Relaxed structures: I-42d SiO2(100) on F-43m CdSe(110)

3 cells of SiO2(100) on 4 of CdSe(110), with [011] along [1-10]; the film is strained by +2.1% and −3.3% in the plane and +1.3% along its normal. The learned potential PET-MAD placed the film on the substrate, for up to three pairs of terminations. DFT then relaxed up to 6 Å on each side of the interface, with the rest of the substrate held and the rest of the film rigid, and the same atoms of each slab alone.

The strained slab of I-42d SiO2(100) alone (96 O and 48 Si atoms), relaxed in r2SCAN+rVV10:
144
Lattice="8.6421 0 0 0 12.2218 0 0 0 33.6" pbc="T T F"
O 4.961 0.249 6.976
O 7.744 4.624 7.411
O 1.696 8.584 7.455
O 3.249 6.183 7.706
O 0.585 2.232 7.866
Si 2.877 7.779 7.944
O 6.449 10.325 7.957
Si 5.79 11.931 8.12
Si 0.131 3.803 8.155
O 4.333 8.536 8.228
Si 5.765 9.064 8.55
O 7.074 0.617 8.69
O 1.35 4.606 8.949
Si 8.425 1.368 8.973
Si 2.679 5.468 9.037
O 6.575 8.125 9.517
O 5.007 11.519 9.567
O 0.762 0.333 9.746
O 7.986 2.992 9.707
O 2.375 7.143 9.68
O 3.772 4.549 9.796
O 4.151 1.751 10.165
O 7.12 5.606 10.197
O 1.394 9.807 10.192
Si 4.316 0.209 10.692
Si 4.237 3.268 10.707
Si 7.23 4.08 10.726
Si 7.177 7.146 10.675
Si 1.51 8.254 10.66
Si 1.368 11.378 10.703
O 0.064 7.598 10.925
O 5.779 3.534 11.115
O 2.87 11.812 11.084
O 5.247 0.131 12.036
O 3.305 3.276 12.025
O 8.172 4.183 12.029
O 6.264 7.368 11.997
O 2.384 8.252 12.021
O 0.441 11.391 12.037
O 8.621 1.689 12.68
O 2.865 5.765 12.682
O 5.74 9.834 12.684
Si 8.621 0.164 13.222
Si 8.63 3.214 13.222
Si 2.859 4.237 13.222
Si 2.868 7.288 13.222
Si 5.74 8.311 13.222
Si 5.749 11.362 13.222
O 1.423 3.727 13.753
O 4.303 7.801 13.753
O 7.184 11.875 13.753
O 1.012 0.085 14.457
O 7.595 3.293 14.457
O 3.893 4.159 14.457
O 1.834 7.367 14.457
O 6.774 8.233 14.457
O 4.715 11.44 14.457
O 4.306 1.689 15.168
O 7.186 5.763 15.168
O 1.425 9.837 15.168
Si 4.3 0.164 15.696
Si 4.308 3.214 15.696
Si 7.18 4.237 15.696
Si 7.189 7.288 15.696
Si 1.419 8.311 15.696
Si 1.428 11.362 15.696
O 5.744 3.727 16.226
O 8.624 7.801 16.226
O 2.863 11.875 16.226
O 5.333 0.085 16.931
O 3.274 3.293 16.93
O 8.214 4.159 16.931
O 6.155 7.367 16.93
O 2.452 8.233 16.931
O 0.394 11.44 16.93
O 8.627 1.689 17.642
O 2.865 5.763 17.642
O 5.746 9.837 17.642
Si 8.621 0.164 18.169
Si 8.63 3.214 18.169
Si 2.859 4.237 18.169
Si 2.868 7.288 18.169
Si 5.74 8.311 18.169
Si 5.749 11.362 18.169
O 1.423 3.727 18.7
O 4.303 7.801 18.7
O 7.184 11.875 18.7
O 1.012 0.085 19.405
O 7.595 3.293 19.404
O 3.893 4.159 19.405
O 1.834 7.367 19.404
O 6.774 8.233 19.405
O 4.715 11.44 19.404
O 4.306 1.689 20.116
O 7.186 5.763 20.116
O 1.425 9.837 20.116
Si 4.3 0.164 20.643
Si 4.308 3.214 20.643
Si 7.18 4.237 20.643
Si 7.189 7.288 20.643
Si 1.419 8.311 20.643
Si 1.428 11.362 20.643
O 5.744 3.727 21.174
O 8.624 7.801 21.174
O 2.863 11.875 21.174
O 5.321 0.076 21.895
O 3.258 3.309 21.865
O 8.201 4.15 21.895
O 6.139 7.383 21.865
O 2.44 8.224 21.895
O 0.378 11.457 21.865
O 0.091 1.702 22.677
O 2.972 5.776 22.677
O 5.852 9.85 22.677
Si 0.049 3.24 23.125
Si 2.93 7.314 23.125
Si 5.811 11.388 23.125
Si 0.053 0.156 23.154
Si 2.934 4.23 23.154
Si 5.815 8.304 23.154
O 1.452 3.807 23.664
O 4.332 7.881 23.664
O 7.213 11.955 23.664
O 7.574 3.299 24.344
O 4.047 4.023 24.301
O 1.812 7.373 24.344
O 6.927 8.097 24.301
O 4.693 11.447 24.344
O 1.166 12.171 24.301
Si 3.905 0.197 25.301
O 4.42 1.663 25.297
Si 6.786 4.271 25.301
O 7.301 5.737 25.297
Si 1.024 8.345 25.301
O 1.54 9.811 25.297
Si 4.065 3.269 25.788
Si 6.946 7.343 25.788
Si 1.184 11.417 25.788
O 5.659 3.709 26.222
O 8.539 7.783 26.222
O 2.778 11.857 26.222
O 2.883 3.41 26.727
O 5.764 7.484 26.727
O 0.003 11.558 26.727
